Relaxed structures from a DFT study of the midpoint of the slip by 1/2[1-11] on (110) in a random bcc W0.917Ru0.083 alloy

They can include metastable forms and reference structures, such as a clean host or a free molecule. Learned potentials proposed many of the starting structures, and made any amorphous part.

The alloy (Ru6W66), relaxed in r2SCAN with the slip held at 50% of its length:
72
Lattice="7.2937 -5.1574 0 1.8234 10.3149 0 0.4559 -1.2894 13.5724" pbc="T T T"
Ru 2.719 3.815 0.944
W 5.468 -3.861 1.082
W 1.835 -1.28 1.079
W 4.528 -1.285 1.093
W 7.284 -1.295 1.111
W 0.946 1.323 1.062
W 3.662 1.336 1.135
W 6.385 1.271 1.053
W 5.473 3.871 1.098
W 8.239 3.871 1.109
W 4.517 6.402 1.146
W 1.823 6.471 1.15
W 4.093 3.856 3.425
W 6.874 -3.872 3.483
W 3.176 -1.347 3.493
W 5.917 -1.3 3.545
W 4.989 1.324 3.5
W 7.744 1.282 3.502
W 1.387 3.921 3.458
W 6.845 3.868 3.533
W 5.919 6.423 3.495
W 2.284 9.011 3.526
W 2.286 1.255 3.559
Ru 3.193 6.473 3.634
W 5.023 -2.6 5.725
W 7.748 -2.569 5.743
W 1.369 -0.007 5.739
W 6.856 0.012 5.713
W 3.184 2.6 5.731
W 5.903 2.56 5.739
W 8.672 2.57 5.749
W 2.283 5.15 5.725
W 5.003 5.163 5.734
W 7.746 5.157 5.743
Ru 4.141 -0.031 5.775
W 4.137 7.757 5.771
Ru 5.863 -1.286 7.837
W 6.844 -3.874 7.981
W 3.179 -1.288 8
W 2.293 1.287 7.951
W 5.034 1.294 7.996
W 7.73 1.269 7.964
W 1.346 3.875 7.988
W 4.098 3.873 7.963
W 6.837 3.865 7.963
W 3.184 6.443 7.972
W 5.937 6.462 7.969
W 2.273 9.023 7.977
W 7.734 -2.565 10.173
W 5.022 -2.545 10.226
W 1.373 -0.013 10.213
W 4.129 0.004 10.154
W 3.187 2.578 10.203
W 5.915 2.594 10.208
W 8.648 2.562 10.208
W 2.294 5.157 10.21
W 5.024 5.174 10.198
W 7.748 5.166 10.206
W 4.104 7.737 10.205
Ru 6.862 0 10.283
W 6.837 -3.859 12.43
Ru 3.201 -1.256 12.431
W 2.267 1.293 12.393
W 5.004 1.265 12.411
W 7.749 1.288 12.448
W 1.377 3.871 12.431
W 6.823 3.862 12.44
W 5.92 6.438 12.443
W 3.203 6.456 12.443
W 2.268 9.026 12.435
W 5.922 -1.308 12.461
W 4.1 3.873 12.459

The alloy (Ru6W66), relaxed in r2SCAN with the slip held at 50% of its length:
72
Lattice="7.2937 -5.1574 0 1.8234 10.3149 0 -0.4559 1.2894 13.5713" pbc="T T T"
W 4.537 -1.285 1.077
W 7.293 -1.291 1.112
W 0.945 1.3 1.084
W 3.647 1.302 1.142
W 6.376 1.293 1.095
Ru 2.739 3.857 1.109
W 5.47 3.864 1.119
W 8.226 3.873 1.097
W 4.537 6.433 1.083
W 7.302 6.446 1.099
W 1.805 6.455 1.077
W 3.649 9.025 1.1
Ru 2.733 7.701 3.208
W 6.402 -2.587 3.311
W 2.693 -0.056 3.299
W 5.469 0.014 3.345
W 7.29 2.584 3.327
W 6.374 5.148 3.315
W 0.944 5.155 3.305
W 3.651 5.227 3.339
W 5.497 7.736 3.315
W 1.822 10.316 3.34
W 1.83 2.564 3.423
W 4.53 2.565 3.379
W 5.005 -2.579 5.746
W 4.11 -0.042 5.721
W 5.93 2.599 5.72
W 7.76 5.145 5.745
W 4.09 7.724 5.676
W 1.391 7.763 5.696
W 6.848 0.008 5.766
W 1.414 0.059 5.768
W 0.454 2.581 5.764
W 2.271 5.122 5.751
W 4.986 5.13 5.757
Ru 3.22 2.566 5.903
Ru 4.958 1.284 7.875
W 6.826 -3.874 7.99
W 3.206 -1.263 7.97
W 5.93 -1.297 7.997
W 2.264 1.292 7.994
W 7.732 1.305 7.978
W 6.815 3.841 7.969
W 1.373 3.87 7.988
W 4.126 3.862 8.014
W 5.919 6.447 7.972
W 3.192 6.457 7.953
W 2.278 9.019 7.953
W 5.017 -2.571 10.211
W 1.371 -0.008 10.211
W 4.102 0.034 10.227
W 6.818 0.019 10.178
W 0.468 2.566 10.224
W 3.215 2.583 10.171
W 7.736 5.14 10.207
W 2.278 5.157 10.208
W 5.005 5.174 10.211
W 1.382 7.732 10.193
W 4.11 7.748 10.196
Ru 5.952 2.591 10.278
W 6.827 -3.869 12.445
W 3.196 -1.301 12.443
W 5.933 -1.282 12.437
Ru 2.287 1.31 12.443
W 7.756 1.292 12.439
W 1.356 3.878 12.421
W 4.082 3.853 12.447
W 6.83 3.87 12.449
W 3.188 6.446 12.435
W 5.916 6.433 12.444
W 2.287 9.04 12.43
W 5.014 1.279 12.467

The alloy (Ru6W66), relaxed in r2SCAN with the slip held at 50% of its length:
72
Lattice="7.2937 -5.1574 0 1.8234 10.3149 0 1.3676 0 13.5653" pbc="T T T"
W 4.539 -1.288 1.098
W 7.288 -1.287 1.119
W 0.937 1.298 1.091
W 3.659 1.287 1.129
W 6.384 1.288 1.11
Ru 2.723 3.871 1.095
W 5.482 3.864 1.106
W 8.228 3.867 1.132
W 4.53 6.439 1.124
W 7.294 6.448 1.109
W 1.814 6.454 1.1
W 3.648 9.028 1.092
W 6.39 -2.572 3.331
W 2.725 -0.022 3.321
W 8.227 0.006 3.341
W 4.546 2.585 3.32
W 7.278 2.566 3.35
W 6.379 5.15 3.331
W 9.126 5.167 3.34
Ru 2.725 7.731 3.342
W 5.479 7.732 3.332
W 5.47 0.005 3.355
W 1.826 2.569 3.357
W 3.654 5.136 3.352
Ru 3.682 1.292 5.453
W 8.225 3.857 5.548
W 4.545 6.452 5.524
W 4.555 -1.316 5.557
W 7.297 -1.283 5.589
W 0.913 1.282 5.585
W 6.377 1.281 5.624
W 5.459 3.836 5.575
W 2.71 3.879 5.586
W 7.305 6.413 5.575
W 1.829 6.469 5.585
W 3.697 9.072 5.571
W 4.095 0.018 7.915
W 3.188 2.578 7.94
W 7.794 -2.593 8.003
W 5.027 -2.549 7.992
W 1.331 -0.025 8.018
Ru 6.754 -0.032 7.963
W 5.955 2.594 8.043
W 8.651 2.551 7.978
W 2.266 5.168 8.016
W 5.005 5.169 7.963
W 7.741 5.162 7.996
W 4.104 7.745 7.96
W 6.835 -3.855 10.224
W 3.196 -1.279 10.199
W 5.928 -1.254 10.231
W 8.656 -1.28 10.196
W 2.301 1.273 10.217
W 5.025 1.285 10.161
Ru 7.764 1.294 10.246
W 9.564 3.846 10.231
W 4.1 3.864 10.219
W 6.828 3.881 10.209
W 3.208 6.448 10.211
W 5.928 6.469 10.215
W 5.015 -2.59 12.441
W 7.756 -2.57 12.439
W 1.351 0.002 12.444
Ru 4.104 0.018 12.426
W 3.183 2.586 12.415
W 5.91 2.556 12.44
W 8.656 2.578 12.447
W 2.284 5.167 12.439
W 5.015 5.156 12.433
W 4.112 7.754 12.449
W 6.839 -0.011 12.459
W 7.74 5.146 12.455

The alloy (Ru6W66), relaxed in r2SCAN with the slip held at 50% of its length:
72
Lattice="7.2937 -5.1574 0 1.8234 10.3149 0 -1.3676 0 13.5717" pbc="T T T"
W 5.472 -3.865 1.105
W 1.826 -1.284 1.105
W 4.538 -1.289 1.106
W 7.289 -1.283 1.109
W 0.937 1.3 1.101
W 3.658 1.291 1.13
W 6.384 1.283 1.103
Ru 2.72 3.857 1.075
W 5.48 3.864 1.1
W 8.227 3.869 1.134
W 4.532 6.438 1.134
W 1.817 6.46 1.089
W 3.653 -2.58 3.339
W 6.387 -2.57 3.337
W 0.002 0.011 3.342
W 2.721 -0.024 3.338
W 4.544 2.582 3.32
W 7.285 2.576 3.328
W 3.656 5.133 3.345
W 0.941 5.156 3.324
W 6.375 5.152 3.348
W 5.461 0.009 3.363
W 1.832 2.561 3.382
Ru 2.733 7.729 3.365
W 8.218 3.856 5.549
W 5.469 -3.881 5.571
W 1.856 -1.261 5.585
W 4.565 -1.303 5.59
W 7.285 -1.279 5.576
W 0.897 1.284 5.572
Ru 3.7 1.284 5.621
W 6.393 1.295 5.55
W 5.459 3.84 5.576
W 2.742 3.867 5.582
W 1.82 6.447 5.565
W 4.543 6.455 5.557
Ru 5.467 0.055 7.678
W 6.369 -2.584 7.837
W 3.668 -2.547 7.815
W 0.001 -0.014 7.811
W 2.698 -0.023 7.824
W 1.86 2.569 7.758
W 7.289 2.577 7.766
W 0.883 5.142 7.814
W 3.615 5.165 7.79
W 6.353 5.155 7.786
W 2.717 7.725 7.781
W 4.581 2.563 7.924
W 5.94 -1.241 10.116
W 2.309 1.292 10.168
W 6.824 3.837 10.211
W 1.347 3.862 10.217
W 4.119 3.886 10.233
W 0.511 6.478 10.23
W 3.201 6.46 10.226
W 5.944 6.47 10.22
W 2.282 9.026 10.215
W 3.179 -1.27 10.297
W -0.453 1.262 10.251
Ru 4.957 1.259 10.278
W 6.838 0.003 12.437
W 0.436 2.589 12.409
W 5.921 2.571 12.432
W 2.285 5.154 12.448
W 7.738 5.154 12.449
W 5.022 -2.569 12.457
Ru 1.369 0.023 12.473
W 4.115 -0.007 12.461
W 3.165 2.559 12.462
W 5.012 5.148 12.468
W 4.102 7.725 12.453
W 1.375 7.756 12.466

The alloy (Ru6W66), relaxed in r2SCAN with the slip held at 50% of its length:
72
Lattice="7.2937 -5.1574 0 1.8234 10.3149 0 0.4559 -1.2894 13.5695" pbc="T T T"
W 5.467 -3.866 1.12
W 1.815 -1.284 1.106
W 4.542 -1.286 1.125
W 7.298 -1.287 1.119
W 0.935 1.304 1.127
W 3.666 1.287 1.129
W 6.383 1.293 1.101
Ru 2.729 3.854 1.096
W 5.48 3.858 1.091
W 8.223 3.862 1.13
W 4.524 6.446 1.147
W 1.815 6.46 1.093
W 7.297 -5.149 3.347
W 3.65 -2.582 3.341
W 6.392 -2.57 3.342
W 2.722 -0.022 3.339
W 8.232 0.001 3.328
W 4.545 2.59 3.326
W 7.285 2.575 3.331
W 6.376 5.153 3.348
W 5.464 0.007 3.363
W 1.836 2.555 3.389
W 3.653 5.139 3.352
Ru 2.725 7.725 3.363
W 5.466 -3.875 5.579
W 1.848 -1.263 5.598
W 4.556 -1.311 5.565
W 7.282 -1.28 5.592
W 0.908 1.287 5.588
Ru 3.692 1.268 5.629
W 6.409 1.299 5.561
W 5.466 3.845 5.576
W 2.731 3.877 5.585
W 8.223 3.859 5.562
W 1.823 6.444 5.593
W 4.545 6.453 5.567
Ru 5.387 0.015 7.71
W 7.288 -5.167 7.813
W 3.656 -2.553 7.817
W 6.384 -2.578 7.82
W 8.189 0.007 7.82
W 1.831 2.57 7.792
W 4.573 2.584 7.823
W 7.279 2.557 7.809
W 6.386 5.149 7.795
W 3.654 5.157 7.799
W 2.736 7.737 7.814
W 2.726 -0.007 7.851
W 5.47 -3.848 10.041
W 7.262 -1.223 10.005
W 0.917 1.288 10.047
W 3.687 1.299 9.987
Ru 6.387 1.278 10.002
W 8.189 3.839 10.037
W 2.713 3.877 10.043
W 4.567 6.418 10.014
W 1.851 6.452 10.032
W 1.835 -1.259 10.099
W 4.564 -1.312 10.097
W 5.481 3.881 10.051
W 5.923 -1.327 12.444
W 2.296 1.243 12.41
W 4.984 1.287 12.441
W 7.721 1.27 12.39
W 5.912 6.452 12.443
W 6.846 -3.867 12.482
W 1.382 3.852 12.457
W 4.115 3.884 12.456
W 6.83 3.893 12.494
W 3.204 6.487 12.465
W 2.269 9.037 12.454
Ru 3.189 -1.262 12.579
